Relaxed structures from a DFT study of the reaction Al(CH3)3(g) → Al(CH3)2* + CH3* (dissociative adsorption) at two neighbouring atoms of a step's edge (bare C and bare C) on otherwise H-covered 4H-SiC(0001) with bilayer steps

They can include metastable forms and reference structures, such as a clean host or a free molecule. Learned potentials proposed many of the starting structures, and made any amorphous part.

A slab (AlC83H71Si80), relaxed in r2SCAN+rVV10 with the first 96 atoms held:
235
Lattice="12.2996 0 0 0 21.3035 0 0 0 22.5" pbc="T T F"
H 0 1.775 6
H 3.075 1.775 6
H 6.15 1.775 6
H 9.225 1.775 6
H 1.537 4.438 6
H 4.612 4.438 6
H 7.687 4.438 6
H 10.762 4.438 6
H 0 7.101 6
H 3.075 7.101 6
H 6.15 7.101 6
H 9.225 7.101 6
H 1.537 9.764 6
H 4.612 9.764 6
H 7.687 9.764 6
H 10.762 9.764 6
H 0 12.427 6
H 3.075 12.427 6
H 6.15 12.427 6
H 9.225 12.427 6
H 1.537 15.09 6
H 4.612 15.09 6
H 7.687 15.09 6
H 10.762 15.09 6
H 0 17.753 6
H 3.075 17.753 6
H 6.15 17.753 6
H 9.225 17.753 6
H 1.537 20.416 6
H 4.612 20.416 6
H 7.687 20.416 6
H 10.762 20.416 6
C 0 1.775 7.08
C 3.075 1.775 7.08
C 6.15 1.775 7.08
C 9.225 1.775 7.08
C 1.537 4.438 7.08
C 4.612 4.438 7.08
C 7.687 4.438 7.08
C 10.762 4.438 7.08
C 0 7.101 7.08
C 3.075 7.101 7.08
C 6.15 7.101 7.08
C 9.225 7.101 7.08
C 1.537 9.764 7.08
C 4.612 9.764 7.08
C 7.687 9.764 7.08
C 10.762 9.764 7.08
C 0 12.427 7.08
C 3.075 12.427 7.08
C 6.15 12.427 7.08
C 9.225 12.427 7.08
C 1.537 15.09 7.08
C 4.612 15.09 7.08
C 7.687 15.09 7.08
C 10.762 15.09 7.08
C 0 17.753 7.08
C 3.075 17.753 7.08
C 6.15 17.753 7.08
C 9.225 17.753 7.08
C 1.537 20.416 7.08
C 4.612 20.416 7.08
C 7.687 20.416 7.08
C 10.762 20.416 7.08
Si 0 0 7.707
Si 3.075 0 7.707
Si 6.15 0 7.707
Si 9.225 0 7.707
Si 1.537 2.663 7.707
Si 4.612 2.663 7.707
Si 7.687 2.663 7.707
Si 10.762 2.663 7.707
Si 0 5.326 7.707
Si 3.075 5.326 7.707
Si 6.15 5.326 7.707
Si 9.225 5.326 7.707
Si 1.537 7.989 7.707
Si 4.612 7.989 7.707
Si 7.687 7.989 7.707
Si 10.762 7.989 7.707
Si 0 10.652 7.707
Si 3.075 10.652 7.707
Si 6.15 10.652 7.707
Si 9.225 10.652 7.707
Si 1.537 13.315 7.707
Si 4.612 13.315 7.707
Si 7.687 13.315 7.707
Si 10.762 13.315 7.707
Si 0 15.978 7.707
Si 3.075 15.978 7.707
Si 6.15 15.978 7.707
Si 9.225 15.978 7.707
Si 1.537 18.641 7.707
Si 4.612 18.641 7.707
Si 7.687 18.641 7.707
Si 10.762 18.641 7.707
C 0.001 0.006 9.546
C 3.075 0.006 9.546
C 6.15 0.006 9.546
C 9.225 0.006 9.546
C 4.613 2.648 9.578
C 7.688 2.649 9.578
C 10.763 2.649 9.578
C 1.539 2.651 9.579
C 0.002 5.298 9.601
C 3.078 5.3 9.6
C 6.15 5.295 9.597
C 9.227 5.297 9.602
C 1.54 7.969 9.601
C 4.616 7.986 9.617
C 7.689 7.96 9.594
C 10.764 7.969 9.604
C 0.002 10.645 9.608
C 3.08 10.642 9.61
C 6.149 10.648 9.614
C 9.228 10.645 9.606
C 1.531 13.323 9.587
C 4.606 13.323 9.587
C 7.683 13.32 9.603
C 10.758 13.32 9.597
C -0.001 15.994 9.601
C 3.073 15.995 9.6
C 6.149 15.994 9.6
C 9.223 15.994 9.601
C 1.537 18.676 9.649
C 4.612 18.676 9.65
C 7.687 18.676 9.65
C 10.762 18.677 9.649
Si 0.002 1.757 10.172
Si 3.075 1.756 10.172
Si 6.151 1.756 10.172
Si 9.226 1.756 10.172
Si 1.541 4.403 10.23
Si 4.613 4.4 10.228
Si 7.688 4.401 10.229
Si 10.765 4.4 10.23
Si 0.004 7.067 10.234
Si 3.081 7.072 10.234
Si 6.148 7.064 10.23
Si 9.228 7.066 10.237
Si 1.542 9.745 10.241
Si 7.691 9.749 10.228
Si 10.765 9.744 10.245
Si -0.001 12.428 10.205
Si 3.065 12.426 10.186
Si 6.138 12.43 10.189
Si 9.223 12.424 10.212
Si 1.536 15.099 10.213
Si 4.61 15.101 10.21
Si 7.686 15.103 10.217
Si 10.761 15.1 10.215
Si 0 17.771 10.245
Si 3.074 17.772 10.245
Si 6.149 17.772 10.245
Si 9.225 17.772 10.245
Si 4.618 9.768 10.309
Si 1.538 20.496 10.257
Si 4.613 20.497 10.257
Si 7.688 20.497 10.257
Si 10.763 20.497 10.257
H 9.221 12.447 11.704
H 0.006 12.466 11.697
H 3.052 12.456 11.663
H 6.081 12.469 11.691
H 1.539 15.086 11.704
H 4.614 15.088 11.701
H 7.684 15.095 11.708
H 10.761 15.093 11.706
H 0 17.736 11.737
H 3.075 17.735 11.737
H 6.149 17.734 11.736
H 9.225 17.735 11.736
C 0.003 1.587 12.048
C 3.076 1.586 12.048
C 6.151 1.586 12.048
C 9.227 1.586 12.048
C 7.694 9.476 12.049
C 1.542 4.297 12.118
C 4.612 4.288 12.116
C 7.692 4.29 12.117
C 10.768 4.291 12.118
C 0.007 6.994 12.122
C 3.083 7 12.118
C 6.149 6.966 12.108
C 9.237 6.983 12.127
C 1.549 9.639 12.113
C 10.774 9.641 12.122
C 4.637 9.717 12.211
Si 1.539 0.518 12.346
Si 4.614 0.519 12.347
Si 7.689 0.519 12.347
Si 10.765 0.519 12.347
H 1.546 10.657 12.527
H 10.775 10.655 12.545
Si 0.006 3.364 12.719
Si 3.076 3.361 12.719
Si 6.152 3.362 12.718
Si 9.229 3.362 12.719
Si 1.548 6.093 12.733
Si 4.611 6.08 12.728
Si 7.691 6.082 12.733
Si 10.775 6.081 12.738
Si 6.146 8.745 12.742
Si 0.014 8.772 12.748
Si 3.098 8.789 12.747
Si 9.242 8.774 12.759
Al 4.917 11.318 13.447
H 7.504 11.741 13.425
H 3.658 13.548 13.482
H 1.538 21.2 13.698
H 4.614 21.201 13.698
H 7.689 21.202 13.698
H 10.765 21.202 13.698
H 2.505 12.296 13.914
C 3.546 12.607 14.028
H 3.077 3.348 14.209
H 9.229 3.35 14.209
H 0.006 3.35 14.209
H 6.152 3.35 14.209
H 1.548 6.098 14.225
H 4.615 6.095 14.221
H 7.682 6.093 14.225
H 10.778 6.087 14.23
H 3.027 8.723 14.234
H 6.217 8.661 14.228
H 0.016 8.779 14.239
H 9.223 8.788 14.248
C 6.719 11.664 14.18
H 6.674 12.629 14.7
H 7.051 10.921 14.909
H 3.709 12.84 15.085
H 4.863 9.323 15.863
C 4.408 10.295 15.982
H 3.331 10.375 15.981
H 4.993 11.1 16.401

A slab (AlC83H71Si80), relaxed in r2SCAN+rVV10 with the first 96 atoms held:
235
Lattice="12.2996 0 0 0 21.3035 0 0 0 22.5" pbc="T T F"
H 0 1.775 6
H 3.075 1.775 6
H 6.15 1.775 6
H 9.225 1.775 6
H 1.537 4.438 6
H 4.612 4.438 6
H 7.687 4.438 6
H 10.762 4.438 6
H 0 7.101 6
H 3.075 7.101 6
H 6.15 7.101 6
H 9.225 7.101 6
H 1.537 9.764 6
H 4.612 9.764 6
H 7.687 9.764 6
H 10.762 9.764 6
H 0 12.427 6
H 3.075 12.427 6
H 6.15 12.427 6
H 9.225 12.427 6
H 1.537 15.09 6
H 4.612 15.09 6
H 7.687 15.09 6
H 10.762 15.09 6
H 0 17.753 6
H 3.075 17.753 6
H 6.15 17.753 6
H 9.225 17.753 6
H 1.537 20.416 6
H 4.612 20.416 6
H 7.687 20.416 6
H 10.762 20.416 6
C 0 1.775 7.08
C 3.075 1.775 7.08
C 6.15 1.775 7.08
C 9.225 1.775 7.08
C 1.537 4.438 7.08
C 4.612 4.438 7.08
C 7.687 4.438 7.08
C 10.762 4.438 7.08
C 0 7.101 7.08
C 3.075 7.101 7.08
C 6.15 7.101 7.08
C 9.225 7.101 7.08
C 1.537 9.764 7.08
C 4.612 9.764 7.08
C 7.687 9.764 7.08
C 10.762 9.764 7.08
C 0 12.427 7.08
C 3.075 12.427 7.08
C 6.15 12.427 7.08
C 9.225 12.427 7.08
C 1.537 15.09 7.08
C 4.612 15.09 7.08
C 7.687 15.09 7.08
C 10.762 15.09 7.08
C 0 17.753 7.08
C 3.075 17.753 7.08
C 6.15 17.753 7.08
C 9.225 17.753 7.08
C 1.537 20.416 7.08
C 4.612 20.416 7.08
C 7.687 20.416 7.08
C 10.762 20.416 7.08
Si 0 0 7.707
Si 3.075 0 7.707
Si 6.15 0 7.707
Si 9.225 0 7.707
Si 1.537 2.663 7.707
Si 4.612 2.663 7.707
Si 7.687 2.663 7.707
Si 10.762 2.663 7.707
Si 0 5.326 7.707
Si 3.075 5.326 7.707
Si 6.15 5.326 7.707
Si 9.225 5.326 7.707
Si 1.537 7.989 7.707
Si 4.612 7.989 7.707
Si 7.687 7.989 7.707
Si 10.762 7.989 7.707
Si 0 10.652 7.707
Si 3.075 10.652 7.707
Si 6.15 10.652 7.707
Si 9.225 10.652 7.707
Si 1.537 13.315 7.707
Si 4.612 13.315 7.707
Si 7.687 13.315 7.707
Si 10.762 13.315 7.707
Si 0 15.978 7.707
Si 3.075 15.978 7.707
Si 6.15 15.978 7.707
Si 9.225 15.978 7.707
Si 1.537 18.641 7.707
Si 4.612 18.641 7.707
Si 7.687 18.641 7.707
Si 10.762 18.641 7.707
C 0 0.005 9.546
C 3.074 0.005 9.546
C 6.149 0.004 9.546
C 9.225 0.004 9.546
C 1.537 2.649 9.578
C 4.611 2.646 9.577
C 7.687 2.646 9.577
C 10.762 2.648 9.578
C -0.001 5.296 9.601
C 3.075 5.298 9.601
C 6.148 5.291 9.592
C 9.223 5.295 9.597
C 1.537 7.967 9.604
C 4.613 7.976 9.618
C 7.686 7.982 9.61
C 10.761 7.968 9.601
C 0.001 10.643 9.611
C 3.078 10.643 9.617
C 9.219 10.643 9.617
C 6.157 10.65 9.618
C 1.537 13.321 9.596
C 4.608 13.326 9.585
C 7.693 13.327 9.597
C 10.766 13.322 9.589
C 0.001 15.994 9.6
C 3.075 15.995 9.601
C 6.148 15.997 9.595
C 9.229 15.998 9.594
C 1.537 18.676 9.649
C 4.612 18.676 9.649
C 7.688 18.675 9.649
C 10.763 18.677 9.649
Si -0.001 1.755 10.172
Si 3.074 1.753 10.172
Si 6.149 1.753 10.171
Si 9.224 1.754 10.172
Si 1.535 4.399 10.229
Si 4.613 4.396 10.227
Si 7.687 4.396 10.226
Si 10.759 4.399 10.229
Si 3.071 7.064 10.234
Si 6.16 7.057 10.221
Si 9.22 7.066 10.232
Si 12.294 7.064 10.234
Si 1.533 9.741 10.247
Si 10.755 9.744 10.247
Si 4.629 9.761 10.225
Si 3.075 12.436 10.191
Si 6.151 12.442 10.189
Si 9.233 12.427 10.213
Si 12.297 12.428 10.206
Si 1.537 15.103 10.215
Si 4.614 15.103 10.21
Si 7.69 15.112 10.207
Si 10.762 15.099 10.213
Si 0 17.771 10.245
Si 3.075 17.773 10.245
Si 6.149 17.772 10.244
Si 9.226 17.771 10.244
Si 7.688 9.761 10.328
Si 1.537 20.495 10.256
Si 4.612 20.495 10.256
Si 7.687 20.494 10.257
Si 10.762 20.495 10.257
H 0.001 12.463 11.698
H 3.079 12.459 11.689
H 6.121 12.496 11.662
H 9.269 12.466 11.694
H 1.539 15.09 11.705
H 4.617 15.082 11.701
H 10.758 15.089 11.703
H 7.692 15.157 11.689
H 0.001 17.736 11.736
H 3.075 17.736 11.736
H 6.148 17.732 11.735
H 9.227 17.733 11.735
C -0.001 1.583 12.047
C 3.072 1.581 12.047
C 6.149 1.581 12.047
C 9.224 1.582 12.047
C 1.535 4.288 12.116
C 4.608 4.28 12.113
C 7.685 4.283 12.112
C 10.761 4.287 12.115
C 3.073 6.978 12.122
C 6.139 6.956 12.087
C 9.223 6.981 12.109
C 12.295 6.987 12.122
C 1.534 9.627 12.128
C 10.749 9.63 12.117
C 4.607 9.633 12.169
C 7.668 9.671 12.212
Si 1.535 0.513 12.346
Si 4.611 0.513 12.346
Si 7.687 0.514 12.346
Si 10.761 0.514 12.346
H 4.265 10.74 12.358
H 10.74 10.643 12.545
H 1.531 10.638 12.559
Si 3.071 3.354 12.718
Si 6.149 3.355 12.717
Si 9.223 3.357 12.717
Si 12.295 3.357 12.719
Si 1.525 6.074 12.736
Si 4.615 6.065 12.728
Si 7.689 6.075 12.719
Si 10.752 6.08 12.732
Si 6.182 8.703 12.742
Si 3.039 8.727 12.772
Si 9.202 8.765 12.759
Si 12.279 8.764 12.753
H 7.501 13.657 12.947
H 4.765 11.948 13.171
C 5.13 10.949 13.455
Al 7.236 11.089 13.7
H 1.535 21.195 13.697
H 4.611 21.196 13.697
H 7.686 21.196 13.697
H 10.762 21.197 13.697
C 7.728 12.995 13.778
H 8.799 13.095 13.989
H 3.072 3.346 14.209
H 6.147 3.347 14.207
H 9.222 3.348 14.207
H 12.298 3.347 14.209
H 1.535 6.089 14.227
H 4.624 6.087 14.218
H 7.67 6.1 14.211
H 10.755 6.086 14.223
H 6.024 8.572 14.209
H 9.301 8.676 14.238
H 12.295 8.769 14.243
H 3.069 8.747 14.26
H 4.53 10.588 14.292
H 7.214 13.396 14.661
C 7.643 10.413 15.519
H 7.539 9.347 15.721
H 8.662 10.697 15.806
H 6.981 10.939 16.219

A slab (AlC83H71Si80), relaxed in r2SCAN+rVV10 with the first 96 atoms held:
235
Lattice="12.2996 0 0 0 21.3035 0 0 0 22.5" pbc="T T F"
H 0 1.775 6
H 3.075 1.775 6
H 6.15 1.775 6
H 9.225 1.775 6
H 1.537 4.438 6
H 4.612 4.438 6
H 7.687 4.438 6
H 10.762 4.438 6
H 0 7.101 6
H 3.075 7.101 6
H 6.15 7.101 6
H 9.225 7.101 6
H 1.537 9.764 6
H 4.612 9.764 6
H 7.687 9.764 6
H 10.762 9.764 6
H 0 12.427 6
H 3.075 12.427 6
H 6.15 12.427 6
H 9.225 12.427 6
H 1.537 15.09 6
H 4.612 15.09 6
H 7.687 15.09 6
H 10.762 15.09 6
H 0 17.753 6
H 3.075 17.753 6
H 6.15 17.753 6
H 9.225 17.753 6
H 1.537 20.416 6
H 4.612 20.416 6
H 7.687 20.416 6
H 10.762 20.416 6
C 0 1.775 7.08
C 3.075 1.775 7.08
C 6.15 1.775 7.08
C 9.225 1.775 7.08
C 1.537 4.438 7.08
C 4.612 4.438 7.08
C 7.687 4.438 7.08
C 10.762 4.438 7.08
C 0 7.101 7.08
C 3.075 7.101 7.08
C 6.15 7.101 7.08
C 9.225 7.101 7.08
C 1.537 9.764 7.08
C 4.612 9.764 7.08
C 7.687 9.764 7.08
C 10.762 9.764 7.08
C 0 12.427 7.08
C 3.075 12.427 7.08
C 6.15 12.427 7.08
C 9.225 12.427 7.08
C 1.537 15.09 7.08
C 4.612 15.09 7.08
C 7.687 15.09 7.08
C 10.762 15.09 7.08
C 0 17.753 7.08
C 3.075 17.753 7.08
C 6.15 17.753 7.08
C 9.225 17.753 7.08
C 1.537 20.416 7.08
C 4.612 20.416 7.08
C 7.687 20.416 7.08
C 10.762 20.416 7.08
Si 0 0 7.707
Si 3.075 0 7.707
Si 6.15 0 7.707
Si 9.225 0 7.707
Si 1.537 2.663 7.707
Si 4.612 2.663 7.707
Si 7.687 2.663 7.707
Si 10.762 2.663 7.707
Si 0 5.326 7.707
Si 3.075 5.326 7.707
Si 6.15 5.326 7.707
Si 9.225 5.326 7.707
Si 1.537 7.989 7.707
Si 4.612 7.989 7.707
Si 7.687 7.989 7.707
Si 10.762 7.989 7.707
Si 0 10.652 7.707
Si 3.075 10.652 7.707
Si 6.15 10.652 7.707
Si 9.225 10.652 7.707
Si 1.537 13.315 7.707
Si 4.612 13.315 7.707
Si 7.687 13.315 7.707
Si 10.762 13.315 7.707
Si 0 15.978 7.707
Si 3.075 15.978 7.707
Si 6.15 15.978 7.707
Si 9.225 15.978 7.707
Si 1.537 18.641 7.707
Si 4.612 18.641 7.707
Si 7.687 18.641 7.707
Si 10.762 18.641 7.707
C 0 0.005 9.546
C 3.074 0.005 9.546
C 6.149 0.004 9.546
C 9.225 0.004 9.546
C 1.537 2.649 9.578
C 4.611 2.646 9.577
C 7.687 2.645 9.577
C 10.762 2.648 9.578
C -0.001 5.296 9.601
C 3.076 5.298 9.601
C 6.148 5.291 9.592
C 9.223 5.295 9.597
C 1.537 7.967 9.604
C 4.613 7.975 9.618
C 7.686 7.982 9.61
C 10.761 7.968 9.601
C 0.001 10.643 9.611
C 3.078 10.643 9.617
C 6.156 10.65 9.618
C 9.219 10.643 9.618
C 1.537 13.321 9.596
C 4.608 13.326 9.585
C 7.693 13.327 9.596
C 10.766 13.322 9.589
C 0.001 15.994 9.6
C 3.075 15.995 9.601
C 6.148 15.997 9.595
C 9.229 15.998 9.594
C 1.537 18.676 9.649
C 4.612 18.676 9.649
C 7.688 18.675 9.649
C 10.763 18.677 9.649
Si -0.001 1.755 10.172
Si 3.074 1.753 10.172
Si 6.149 1.753 10.171
Si 9.224 1.754 10.172
Si 1.535 4.399 10.229
Si 4.613 4.396 10.227
Si 7.687 4.396 10.226
Si 10.759 4.399 10.229
Si 3.071 7.064 10.234
Si 6.159 7.057 10.221
Si 9.22 7.066 10.232
Si 12.294 7.065 10.234
Si 1.533 9.741 10.247
Si 10.755 9.744 10.247
Si 4.629 9.76 10.225
Si 3.075 12.436 10.192
Si 6.151 12.442 10.189
Si 9.233 12.428 10.213
Si 12.297 12.428 10.206
Si 1.537 15.103 10.215
Si 4.614 15.103 10.21
Si 7.69 15.112 10.207
Si 10.762 15.099 10.213
Si 0 17.771 10.245
Si 3.075 17.773 10.245
Si 6.149 17.772 10.244
Si 9.226 17.771 10.244
Si 7.688 9.761 10.328
Si 1.537 20.495 10.256
Si 4.612 20.495 10.256
Si 7.687 20.494 10.257
Si 10.762 20.495 10.257
H 0.001 12.463 11.698
H 3.079 12.459 11.689
H 6.122 12.495 11.662
H 9.268 12.466 11.694
H 1.539 15.09 11.705
H 4.617 15.082 11.701
H 10.758 15.09 11.703
H 7.692 15.155 11.69
H 0.001 17.736 11.736
H 3.075 17.736 11.736
H 6.148 17.733 11.735
H 9.227 17.733 11.735
C -0.001 1.583 12.047
C 3.073 1.581 12.047
C 6.149 1.581 12.047
C 9.224 1.582 12.047
C 1.535 4.288 12.116
C 4.608 4.28 12.113
C 7.685 4.283 12.112
C 10.761 4.287 12.115
C 3.073 6.978 12.122
C 6.139 6.956 12.087
C 9.223 6.981 12.109
C 12.295 6.988 12.122
C 1.534 9.627 12.128
C 10.749 9.63 12.117
C 4.607 9.633 12.169
C 7.668 9.671 12.212
Si 1.535 0.513 12.346
Si 4.611 0.514 12.346
Si 7.687 0.514 12.346
Si 10.761 0.515 12.346
H 4.266 10.739 12.357
H 10.74 10.644 12.544
H 1.531 10.639 12.558
Si 3.072 3.354 12.718
Si 6.149 3.355 12.717
Si 9.223 3.357 12.717
Si 12.296 3.358 12.718
Si 1.526 6.074 12.735
Si 4.615 6.065 12.728
Si 7.69 6.076 12.719
Si 10.752 6.08 12.731
Si 6.182 8.704 12.741
Si 3.039 8.727 12.772
Si 9.202 8.765 12.758
Si 12.279 8.764 12.753
H 7.48 13.661 12.96
H 4.766 11.949 13.173
C 5.131 10.95 13.459
Al 7.237 11.089 13.702
H 1.535 21.195 13.697
H 4.611 21.196 13.697
H 7.686 21.196 13.697
H 10.762 21.197 13.697
C 7.727 12.995 13.781
H 8.802 13.098 13.969
H -0.001 3.348 14.208
H 3.073 3.347 14.208
H 6.147 3.347 14.207
H 9.221 3.348 14.207
H 1.535 6.089 14.226
H 4.624 6.087 14.218
H 7.671 6.101 14.211
H 10.755 6.086 14.222
H 6.025 8.572 14.209
H 9.301 8.676 14.237
H 12.295 8.77 14.242
H 3.068 8.747 14.26
H 4.529 10.589 14.293
H 7.232 13.388 14.679
C 7.648 10.41 15.519
H 7.543 9.344 15.721
H 8.668 10.694 15.805
H 6.988 10.936 16.221

A slab (AlC83H71Si80), relaxed in r2SCAN+rVV10 with the first 96 atoms held:
235
Lattice="12.2996 0 0 0 21.3035 0 0 0 22.5" pbc="T T F"
H 0 1.775 6
H 3.075 1.775 6
H 6.15 1.775 6
H 9.225 1.775 6
H 1.537 4.438 6
H 4.612 4.438 6
H 7.687 4.438 6
H 10.762 4.438 6
H 0 7.101 6
H 3.075 7.101 6
H 6.15 7.101 6
H 9.225 7.101 6
H 1.537 9.764 6
H 4.612 9.764 6
H 7.687 9.764 6
H 10.762 9.764 6
H 0 12.427 6
H 3.075 12.427 6
H 6.15 12.427 6
H 9.225 12.427 6
H 1.537 15.09 6
H 4.612 15.09 6
H 7.687 15.09 6
H 10.762 15.09 6
H 0 17.753 6
H 3.075 17.753 6
H 6.15 17.753 6
H 9.225 17.753 6
H 1.537 20.416 6
H 4.612 20.416 6
H 7.687 20.416 6
H 10.762 20.416 6
C 0 1.775 7.08
C 3.075 1.775 7.08
C 6.15 1.775 7.08
C 9.225 1.775 7.08
C 1.537 4.438 7.08
C 4.612 4.438 7.08
C 7.687 4.438 7.08
C 10.762 4.438 7.08
C 0 7.101 7.08
C 3.075 7.101 7.08
C 6.15 7.101 7.08
C 9.225 7.101 7.08
C 1.537 9.764 7.08
C 4.612 9.764 7.08
C 7.687 9.764 7.08
C 10.762 9.764 7.08
C 0 12.427 7.08
C 3.075 12.427 7.08
C 6.15 12.427 7.08
C 9.225 12.427 7.08
C 1.537 15.09 7.08
C 4.612 15.09 7.08
C 7.687 15.09 7.08
C 10.762 15.09 7.08
C 0 17.753 7.08
C 3.075 17.753 7.08
C 6.15 17.753 7.08
C 9.225 17.753 7.08
C 1.537 20.416 7.08
C 4.612 20.416 7.08
C 7.687 20.416 7.08
C 10.762 20.416 7.08
Si 0 0 7.707
Si 3.075 0 7.707
Si 6.15 0 7.707
Si 9.225 0 7.707
Si 1.537 2.663 7.707
Si 4.612 2.663 7.707
Si 7.687 2.663 7.707
Si 10.762 2.663 7.707
Si 0 5.326 7.707
Si 3.075 5.326 7.707
Si 6.15 5.326 7.707
Si 9.225 5.326 7.707
Si 1.537 7.989 7.707
Si 4.612 7.989 7.707
Si 7.687 7.989 7.707
Si 10.762 7.989 7.707
Si 0 10.652 7.707
Si 3.075 10.652 7.707
Si 6.15 10.652 7.707
Si 9.225 10.652 7.707
Si 1.537 13.315 7.707
Si 4.612 13.315 7.707
Si 7.687 13.315 7.707
Si 10.762 13.315 7.707
Si 0 15.978 7.707
Si 3.075 15.978 7.707
Si 6.15 15.978 7.707
Si 9.225 15.978 7.707
Si 1.537 18.641 7.707
Si 4.612 18.641 7.707
Si 7.687 18.641 7.707
Si 10.762 18.641 7.707
C 0 0.003 9.545
C 3.075 0.002 9.545
C 6.15 0.002 9.545
C 9.225 0.002 9.545
C 1.538 2.645 9.578
C 4.613 2.643 9.577
C 7.687 2.643 9.577
C 10.762 2.645 9.578
C 0 5.293 9.601
C 3.077 5.293 9.598
C 6.15 5.291 9.593
C 9.224 5.292 9.598
C 1.538 7.965 9.601
C 4.614 7.986 9.619
C 7.688 7.983 9.621
C 10.762 7.965 9.603
C -0.001 10.642 9.61
C 3.079 10.643 9.617
C 6.149 10.655 9.631
C 9.226 10.651 9.62
C 1.532 13.323 9.588
C 4.601 13.33 9.589
C 7.691 13.328 9.586
C 10.769 13.327 9.584
C 0.001 15.997 9.6
C 3.071 15.999 9.595
C 6.152 15.997 9.595
C 9.226 15.996 9.601
C 1.537 18.676 9.648
C 4.612 18.675 9.649
C 7.688 18.675 9.649
C 10.763 18.675 9.649
Si 0 1.752 10.172
Si 3.075 1.751 10.171
Si 6.15 1.75 10.171
Si 9.225 1.751 10.171
Si 1.539 4.396 10.228
Si 4.613 4.394 10.226
Si 7.687 4.393 10.225
Si 10.762 4.395 10.228
Si 0.001 7.062 10.233
Si 3.079 7.063 10.229
Si 6.148 7.06 10.223
Si 9.224 7.06 10.23
Si 1.54 9.741 10.241
Si 10.761 9.741 10.247
Si -0.001 12.429 10.201
Si 3.063 12.429 10.198
Si 9.234 12.444 10.19
Si 6.144 12.45 10.184
Si 1.537 15.1 10.211
Si 4.61 15.112 10.202
Si 7.687 15.103 10.211
Si 10.764 15.102 10.211
Si 0 17.772 10.245
Si 3.073 17.772 10.243
Si 6.15 17.772 10.243
Si 9.225 17.772 10.244
Si 4.616 9.772 10.321
Si 7.688 9.77 10.295
Si 1.537 20.493 10.255
Si 4.612 20.492 10.256
Si 7.688 20.492 10.255
Si 10.763 20.493 10.255
H 3.021 12.456 11.68
H 9.276 12.536 11.671
H 12.296 12.467 11.694
H 6.12 12.568 11.654
H 1.543 15.088 11.702
H 4.614 15.144 11.687
H 7.681 15.088 11.702
H 10.764 15.086 11.701
H 0 17.737 11.737
H 3.073 17.734 11.735
H 6.151 17.732 11.735
H 9.225 17.737 11.736
C 0.001 1.576 12.047
C 3.074 1.575 12.047
C 6.15 1.575 12.047
C 9.226 1.575 12.047
C 1.538 4.28 12.115
C 4.611 4.272 12.113
C 7.689 4.271 12.112
C 10.765 4.278 12.115
C 6.148 6.938 12.094
C 0.002 6.98 12.121
C 3.075 6.967 12.109
C 9.229 6.956 12.112
C 1.544 9.618 12.112
C 10.758 9.614 12.123
C 7.686 9.634 12.202
C 4.626 9.677 12.232
Si 1.537 0.507 12.345
Si 4.612 0.508 12.345
Si 7.688 0.508 12.345
Si 10.764 0.508 12.345
H 1.545 10.632 12.539
H 10.754 10.624 12.557
Si 0.002 3.35 12.717
Si 3.074 3.348 12.717
Si 6.15 3.347 12.716
Si 9.227 3.348 12.717
Si 1.539 6.07 12.731
Si 4.61 6.058 12.723
Si 7.688 6.056 12.725
Si 10.768 6.064 12.732
Si 3.078 8.735 12.745
Si 6.149 8.684 12.741
Si 0.004 8.756 12.75
Si 9.231 8.712 12.75
H 6.884 11.592 12.92
H 4.618 13.6 12.937
C 7.675 10.87 13.149
H 8.593 11.457 13.11
Al 4.641 11.054 13.715
H 1.537 21.189 13.695
H 4.612 21.189 13.696
H 7.688 21.19 13.696
H 10.764 21.188 13.695
C 4.38 12.984 13.797
H 3.33 13.178 14.051
H 0.001 3.34 14.208
H 3.075 3.34 14.207
H 6.151 3.341 14.207
H 9.225 3.341 14.207
H 1.544 6.081 14.222
H 4.617 6.085 14.215
H 7.679 6.08 14.216
H 10.763 6.077 14.223
H 6.243 8.601 14.224
H 2.983 8.689 14.231
H 9.242 8.712 14.242
H 0.014 8.77 14.24
H 7.559 10.542 14.188
H 4.967 13.341 14.651
C 4.711 10.402 15.559
H 4.714 9.327 15.728
H 3.849 10.821 16.093
H 5.597 10.819 16.052
